Relaxed surfaces of CuTe (P4/nmm)

Miller indices refer to the conventional cell with roughly a = 3.9 Å, c = 6.2 Å. A slab's termination, or an adsorbate's site, needn't be the most stable one. Unless it was free, the lattice is the bulk crystal's, which may come from another functional.

A (001) slab with CO2H added as an adsorbate (1 C, 16 Cu, 1 H, 2 O and 16 Te atoms), relaxed in RPBE with the first 16 atoms held:
36
Lattice="7.6233 0 0 0 7.6233 0 0 0 24.0974" pbc="T T F"
Te 0.953 0.953 4.306
Te 4.765 0.953 4.306
Te 0.953 4.765 4.306
Te 4.765 4.765 4.306
Cu 2.859 0.953 6.142
Cu 6.67 0.953 6.142
Cu 0.953 2.859 6.142
Cu 4.765 2.859 6.142
Cu 2.859 4.765 6.142
Cu 6.67 4.765 6.142
Cu 0.953 6.67 6.142
Cu 4.765 6.67 6.142
Te 2.859 2.859 7.978
Te 6.67 2.859 7.978
Te 2.859 6.67 7.978
Te 6.67 6.67 7.978
Te 0.8 0.843 13.68
Te 4.59 0.777 13.666
Te 0.79 4.658 13.679
Te 4.592 4.729 13.659
Cu 4.364 2.756 15.287
Cu 6.508 0.757 15.437
Cu 6.501 4.749 15.444
Cu 2.671 0.806 15.535
Cu 0.81 2.752 15.492
Cu 2.668 4.698 15.526
Cu 0.805 6.56 15.525
Cu 4.56 6.561 15.564
Te 6.393 2.754 17.157
Te 2.689 2.756 17.323
Te 6.5 6.565 17.345
Te 2.674 6.561 17.387
H 7.014 4.674 19.255
C 7.167 2.763 19.384
O 7.393 1.734 19.945
O 7.239 3.984 19.924

A (001) slab (16 Cu and 16 Te atoms), relaxed in RPBE with the first 16 atoms held:
32
Lattice="7.6233 0 0 0 7.6233 0 0 0 24.0974" pbc="T T F"
Te 0.953 0.953 4.306
Te 4.765 0.953 4.306
Te 0.953 4.765 4.306
Te 4.765 4.765 4.306
Cu 2.859 0.953 6.142
Cu 6.67 0.953 6.142
Cu 0.953 2.859 6.142
Cu 4.765 2.859 6.142
Cu 2.859 4.765 6.142
Cu 6.67 4.765 6.142
Cu 0.953 6.67 6.142
Cu 4.765 6.67 6.142
Te 2.859 2.859 7.978
Te 6.67 2.859 7.978
Te 2.859 6.67 7.978
Te 6.67 6.67 7.978
Te 0.825 0.918 13.658
Te 4.637 0.917 13.658
Te 0.825 4.729 13.658
Te 4.637 4.729 13.658
Cu 2.731 0.917 15.491
Cu 6.543 0.917 15.491
Cu 0.825 2.823 15.492
Cu 4.637 2.823 15.492
Cu 2.731 4.729 15.491
Cu 6.543 4.729 15.491
Cu 0.826 6.635 15.491
Cu 4.637 6.635 15.491
Te 2.732 2.823 17.326
Te 6.543 2.823 17.326
Te 2.732 6.635 17.326
Te 6.543 6.635 17.326
